Relaxed crystal structures

GdAg8In7Te12Se4 (P1), relaxed in r2SCAN+rVV10:
{"group": "P1", "cell": {"a": 9.021, "b": 9.043, "c": 12.649, "alpha": 89.91, "beta": 90.27, "gamma": 89.99}, "sites": [["Ag", "1a", 0.6318, 0.3682, 0.1181], ["Ag", "1a", 0.1367, 0.8664, 0.1212], ["Ag", "1a", 0.8684, 0.1243, 0.8843], ["Ag", "1a", 0.3711, 0.6254, 0.8825], ["Ag", "1a", 0.1268, 0.3656, 0.6235], ["Ag", "1a", 0.6191, 0.8538, 0.6129], ["Ag", "1a", 0.869, 0.6285, 0.3827], ["Ag", "1a", 0.3718, 0.1386, 0.3783], ["In", "1a", 0.1031, 0.3634, 0.1181], ["In", "1a", 0.6143, 0.8693, 0.1205], ["In", "1a", 0.8714, 0.6101, 0.8781], ["In", "1a", 0.3704, 0.105, 0.8797], ["In", "1a", 0.1069, 0.8718, 0.6248], ["In", "1a", 0.6236, 0.35, 0.6341], ["Gd", "1a", 0.3678, 0.5868, 0.3866], ["In", "1a", 0.8709, 0.1048, 0.3789], ["Te", "1a", 0.3684, 0.3649, 0.0009], ["Te", "1a", 0.8756, 0.8668, 0.0019], ["Te", "1a", 0.8715, 0.3657, 0.5006], ["Te", "1a", 0.3588, 0.8759, 0.497], ["Te", "1a", 0.1078, 0.6144, 0.2444], ["Te", "1a", 0.6186, 0.1217, 0.2493], ["Te", "1a", 0.124, 0.6162, 0.7502], ["Te", "1a", 0.625, 0.0932, 0.7544], ["Te", "1a", 0.114, 0.1205, 0.7551], ["Te", "1a", 0.6171, 0.6128, 0.7505], ["Te", "1a", 0.6268, 0.6172, 0.2459], ["Te", "1a", 0.1234, 0.114, 0.25], ["Se", "1a", 0.8689, 0.3696, -0.0045], ["Se", "1a", 0.3755, 0.8681, 0.0007], ["Se", "1a", 0.3813, 0.3491, 0.5204], ["Se", "1a", 0.8698, 0.87, 0.5019]]}

EuAg7ZnIn7Te12Se4 (P1), relaxed in r2SCAN+rVV10:
{"group": "P1", "cell": {"a": 9.087, "b": 8.957, "c": 12.449, "alpha": 88.25, "beta": 89.99, "gamma": 90.08}, "sites": [["Ag", "1a", 0.6318, 0.3682, 0.1181], ["Ag", "1a", 0.127, 0.8365, 0.1132], ["Ag", "1a", 0.8533, 0.1263, 0.8724], ["Ag", "1a", 0.3655, 0.6178, 0.873], ["Ag", "1a", 0.1109, 0.363, 0.61], ["Ag", "1a", 0.5894, 0.8805, 0.5928], ["Ag", "1a", 0.8691, 0.6402, 0.3679], ["Eu", "1a", 0.3615, 0.3039, 0.2961], ["In", "1a", 0.0727, 0.373, 0.107], ["In", "1a", 0.6007, 0.8412, 0.1083], ["In", "1a", 0.8626, 0.6258, 0.8571], ["In", "1a", 0.3584, 0.1089, 0.873], ["In", "1a", 0.1161, 0.8729, 0.6062], ["In", "1a", 0.605, 0.3736, 0.6172], ["Zn", "1a", 0.3744, 0.6503, 0.3903], ["In", "1a", 0.8631, 0.0993, 0.3751], ["Te", "1a", 0.3549, 0.3607, 0.0047], ["Te", "1a", 0.8661, 0.8634, -0.0046], ["Te", "1a", 0.8579, 0.3656, 0.4875], ["Te", "1a", 0.3482, 0.9161, 0.4617], ["Te", "1a", 0.1286, 0.5983, 0.2564], ["Te", "1a", 0.6219, 0.0955, 0.2353], ["Te", "1a", 0.121, 0.6133, 0.7382], ["Te", "1a", 0.6083, 0.1105, 0.742], ["Te", "1a", 0.1051, 0.1155, 0.7458], ["Te", "1a", 0.606, 0.6328, 0.7358], ["Te", "1a", 0.6032, 0.6051, 0.2585], ["Te", "1a", 0.095, 0.1017, 0.2273], ["Se", "1a", 0.8492, 0.379, -0.0208], ["Se", "1a", 0.3635, 0.8604, -0.0089], ["Se", "1a", 0.3634, 0.4243, 0.5091], ["Se", "1a", 0.8613, 0.8644, 0.5014]]}

EuAg7ZnIn7Te12Se4 (P1), relaxed in r2SCANh:
{"group": "P1", "cell": {"a": 9.189, "b": 9.068, "c": 12.463, "alpha": 88.36, "beta": 90.04, "gamma": 90.01}, "sites": [["Ag", "1a", 0.6318, 0.3682, 0.1181], ["Ag", "1a", 0.1242, 0.8348, 0.1166], ["Ag", "1a", 0.853, 0.1182, 0.8722], ["Ag", "1a", 0.3641, 0.614, 0.8751], ["Ag", "1a", 0.1085, 0.3624, 0.6144], ["Ag", "1a", 0.59, 0.8752, 0.597], ["Ag", "1a", 0.8675, 0.6315, 0.3682], ["Eu", "1a", 0.3609, 0.2982, 0.2967], ["In", "1a", 0.0727, 0.3693, 0.1081], ["In", "1a", 0.5996, 0.8417, 0.1114], ["In", "1a", 0.8608, 0.6197, 0.8606], ["In", "1a", 0.3567, 0.1033, 0.8749], ["In", "1a", 0.1127, 0.8691, 0.6081], ["In", "1a", 0.6018, 0.3702, 0.6191], ["Zn", "1a", 0.374, 0.6433, 0.3933], ["In", "1a", 0.8612, 0.0966, 0.3766], ["Te", "1a", 0.3503, 0.3534, 0.0053], ["Te", "1a", 0.8612, 0.8563, -0.0028], ["Te", "1a", 0.8531, 0.358, 0.4909], ["Te", "1a", 0.3453, 0.9042, 0.4669], ["Te", "1a", 0.1276, 0.5914, 0.256], ["Te", "1a", 0.6242, 0.0949, 0.2355], ["Te", "1a", 0.1161, 0.614, 0.7411], ["Te", "1a", 0.6037, 0.1106, 0.7441], ["Te", "1a", 0.1068, 0.11, 0.7471], ["Te", "1a", 0.6076, 0.6251, 0.7389], ["Te", "1a", 0.5991, 0.6051, 0.2583], ["Te", "1a", 0.0901, 0.1024, 0.229], ["Se", "1a", 0.8521, 0.375, -0.0195], ["Se", "1a", 0.3648, 0.8595, -0.0058], ["Se", "1a", 0.3631, 0.42, 0.5114], ["Se", "1a", 0.8632, 0.863, 0.5006]]}

Ag8In7CmTe12Se4 (P1), relaxed in r2SCAN+rVV10:
{"group": "P1", "cell": {"a": 9.024, "b": 9.048, "c": 12.661, "alpha": 89.94, "beta": 90.27, "gamma": 89.98}, "sites": [["Ag", "1a", 0.6318, 0.3682, 0.1181], ["Ag", "1a", 0.137, 0.8673, 0.1212], ["Ag", "1a", 0.8686, 0.1247, 0.8847], ["Ag", "1a", 0.3711, 0.6257, 0.8827], ["Ag", "1a", 0.1262, 0.366, 0.6241], ["Ag", "1a", 0.6196, 0.854, 0.6134], ["Ag", "1a", 0.869, 0.6292, 0.3832], ["Ag", "1a", 0.3722, 0.1387, 0.3783], ["In", "1a", 0.1028, 0.3637, 0.118], ["In", "1a", 0.6146, 0.8701, 0.1203], ["In", "1a", 0.8714, 0.6107, 0.8784], ["In", "1a", 0.3705, 0.1054, 0.8799], ["In", "1a", 0.1068, 0.8725, 0.6255], ["In", "1a", 0.624, 0.3496, 0.6348], ["Cm", "1a", 0.3677, 0.5861, 0.3869], ["In", "1a", 0.8712, 0.1054, 0.3792], ["Te", "1a", 0.3682, 0.3652, 0.0012], ["Te", "1a", 0.876, 0.8674, 0.002], ["Te", "1a", 0.8713, 0.3663, 0.5008], ["Te", "1a", 0.359, 0.8775, 0.4982], ["Te", "1a", 0.106, 0.6152, 0.2435], ["Te", "1a", 0.6189, 0.1222, 0.2495], ["Te", "1a", 0.124, 0.6168, 0.7505], ["Te", "1a", 0.6255, 0.0931, 0.7551], ["Te", "1a", 0.1139, 0.1211, 0.7557], ["Te", "1a", 0.6172, 0.6129, 0.7507], ["Te", "1a", 0.6286, 0.6178, 0.245], ["Te", "1a", 0.1236, 0.1148, 0.2502], ["Se", "1a", 0.8688, 0.37, 0.9955], ["Se", "1a", 0.3757, 0.8687, 0.0008], ["Se", "1a", 0.3812, 0.3463, 0.5224], ["Se", "1a", 0.87, 0.8707, 0.5022]]}

Ag7ZnMnIn7Te12Se4 (P1), relaxed in r2SCAN+rVV10:
{"group": "P1", "cell": {"a": 8.98, "b": 8.972, "c": 12.458, "alpha": 89.57, "beta": 90.45, "gamma": 89.59}, "sites": [["Ag", "1a", 0.6318, 0.3682, 0.1181], ["Ag", "1a", 0.128, 0.8562, 0.1179], ["Ag", "1a", 0.8663, 0.1255, 0.878], ["Ag", "1a", 0.3655, 0.6254, 0.8767], ["Ag", "1a", 0.1417, 0.3573, 0.608], ["Ag", "1a", 0.6171, 0.8646, 0.6078], ["Ag", "1a", 0.8678, 0.627, 0.3725], ["Mn", "1a", 0.3666, 0.1262, 0.3812], ["In", "1a", 0.1114, 0.3736, 0.1196], ["In", "1a", 0.6049, 0.8516, 0.1198], ["In", "1a", 0.8668, 0.6044, 0.8717], ["In", "1a", 0.3671, 0.104, 0.8735], ["In", "1a", 0.1114, 0.8633, 0.6157], ["In", "1a", 0.6073, 0.3608, 0.6159], ["Zn", "1a", 0.3682, 0.6, 0.3669], ["In", "1a", 0.867, 0.1046, 0.3791], ["Te", "1a", 0.3706, 0.3633, -0.0035], ["Te", "1a", 0.8659, 0.8632, -0.0025], ["Te", "1a", 0.8705, 0.3665, 0.4968], ["Te", "1a", 0.3621, 0.8535, 0.4827], ["Te", "1a", 0.1238, 0.6154, 0.2541], ["Te", "1a", 0.6107, 0.1131, 0.2472], ["Te", "1a", 0.1207, 0.6049, 0.7421], ["Te", "1a", 0.6198, 0.1063, 0.7448], ["Te", "1a", 0.1123, 0.1158, 0.745], ["Te", "1a", 0.6102, 0.6166, 0.7426], ["Te", "1a", 0.6106, 0.6068, 0.2539], ["Te", "1a", 0.121, 0.1102, 0.2471], ["Se", "1a", 0.8722, 0.367, -0.0028], ["Se", "1a", 0.3678, 0.8662, -0.0035], ["Se", "1a", 0.3766, 0.3702, 0.4834], ["Se", "1a", 0.8683, 0.8646, 0.4973]]}

Ag8MnIn7Te12Se3I (P1), relaxed in r2SCAN+rVV10:
{"group": "P1", "cell": {"a": 9.065, "b": 9.061, "c": 12.55, "alpha": 89.7, "beta": 90.2, "gamma": 89.71}, "sites": [["Ag", "1a", 0.6318, 0.3682, 0.1181], ["Ag", "1a", 0.1312, 0.8513, 0.1182], ["Ag", "1a", 0.8655, 0.1202, 0.8847], ["Ag", "1a", 0.3647, 0.6173, 0.8836], ["Ag", "1a", 0.0904, 0.3566, 0.6317], ["Ag", "1a", 0.6238, 0.8544, 0.616], ["Ag", "1a", 0.8586, 0.6355, 0.3716], ["Ag", "1a", 0.3617, 0.0863, 0.3648], ["In", "1a", 0.1035, 0.3656, 0.1234], ["In", "1a", 0.6065, 0.8562, 0.1228], ["In", "1a", 0.8676, 0.6043, 0.8802], ["In", "1a", 0.3641, 0.102, 0.8808], ["In", "1a", 0.11, 0.8592, 0.6186], ["In", "1a", 0.635, 0.3521, 0.6368], ["Mn", "1a", 0.3604, 0.6107, 0.3694], ["In", "1a", 0.8624, 0.0957, 0.3761], ["Te", "1a", 0.366, 0.3587, 0.0033], ["Te", "1a", 0.867, 0.8604, 0.0025], ["Te", "1a", 0.8617, 0.3653, 0.4891], ["Te", "1a", 0.3657, 0.8475, 0.498], ["Te", "1a", 0.1131, 0.611, 0.2531], ["Te", "1a", 0.6126, 0.1152, 0.2451], ["Te", "1a", 0.1188, 0.608, 0.7509], ["Te", "1a", 0.6199, 0.0942, 0.7542], ["Te", "1a", 0.1108, 0.1058, 0.7528], ["Te", "1a", 0.6128, 0.6112, 0.7524], ["Te", "1a", 0.6065, 0.608, 0.2514], ["Te", "1a", 0.1104, 0.1041, 0.2443], ["Se", "1a", 0.8704, 0.3644, -0.002], ["Se", "1a", 0.371, 0.8622, -0.0012], ["I", "1a", 0.3686, 0.3588, 0.5011], ["Se", "1a", 0.8681, 0.8642, 0.5016]]}

Ag7CdMnIn7Te12Se4 (P1), relaxed in r2SCAN+rVV10:
{"group": "P1", "cell": {"a": 9.006, "b": 9.01, "c": 12.549, "alpha": 89.69, "beta": 90.41, "gamma": 89.6}, "sites": [["Ag", "1a", 0.6318, 0.3682, 0.1181], ["Ag", "1a", 0.1351, 0.8706, 0.1198], ["Ag", "1a", 0.8737, 0.1363, 0.8787], ["Ag", "1a", 0.3726, 0.634, 0.8816], ["Ag", "1a", 0.1412, 0.3667, 0.6147], ["Ag", "1a", 0.6352, 0.8712, 0.6157], ["Ag", "1a", 0.8727, 0.6346, 0.3829], ["Mn", "1a", 0.3734, 0.134, 0.3816], ["In", "1a", 0.1229, 0.3775, 0.1153], ["In", "1a", 0.609, 0.8629, 0.1161], ["In", "1a", 0.874, 0.6118, 0.8759], ["Cd", "1a", 0.374, 0.1077, 0.8777], ["In", "1a", 0.1083, 0.878, 0.6274], ["In", "1a", 0.6205, 0.3623, 0.6272], ["In", "1a", 0.3741, 0.6124, 0.3703], ["In", "1a", 0.8735, 0.1147, 0.3821], ["Te", "1a", 0.3771, 0.3713, -0.0043], ["Te", "1a", 0.8738, 0.8732, -0.0008], ["Te", "1a", 0.875, 0.3749, 0.5], ["Te", "1a", 0.3698, 0.8722, 0.4978], ["Te", "1a", 0.1151, 0.6236, 0.2502], ["Te", "1a", 0.6177, 0.1182, 0.2506], ["Te", "1a", 0.1278, 0.6153, 0.7463], ["Te", "1a", 0.6265, 0.1108, 0.7501], ["Te", "1a", 0.1205, 0.1278, 0.7502], ["Te", "1a", 0.6175, 0.6234, 0.7471], ["Te", "1a", 0.6307, 0.6148, 0.2496], ["Te", "1a", 0.1274, 0.1214, 0.2506], ["Se", "1a", 0.877, 0.3754, 0.0012], ["Se", "1a", 0.3726, 0.8709, 0.0013], ["Se", "1a", 0.3835, 0.3701, 0.494], ["Se", "1a", 0.8776, 0.8747, 0.4985]]}

Ag2In2Te3Se (P-4), no spin, relaxed in r2SCAN+rVV10:
{"group": "P-4", "cell": {"a": 9.04, "c": 12.479}, "sites": [["Ag", "1a", 0, 0, 0], ["Ag", "1c", 0.5, 0.5, 0], ["Ag", "2g", 0, 0.5, 0.4792], ["Ag", "4h", 0.2369, 0.2547, 0.2648], ["In", "1b", 0, 0, 0.5], ["In", "1d", 0.5, 0.5, 0.5], ["In", "2g", 0, 0.5, 0.9992], ["In", "4h", 0.243, 0.2447, 0.7436], ["Te", "4h", 0.01, 0.754, 0.8711], ["Te", "4h", 0.2402, 0.502, 0.6187], ["Te", "4h", 0.2506, 0.4991, 0.1315], ["Se", "4h", 0.0088, 0.7609, 0.3796]]}
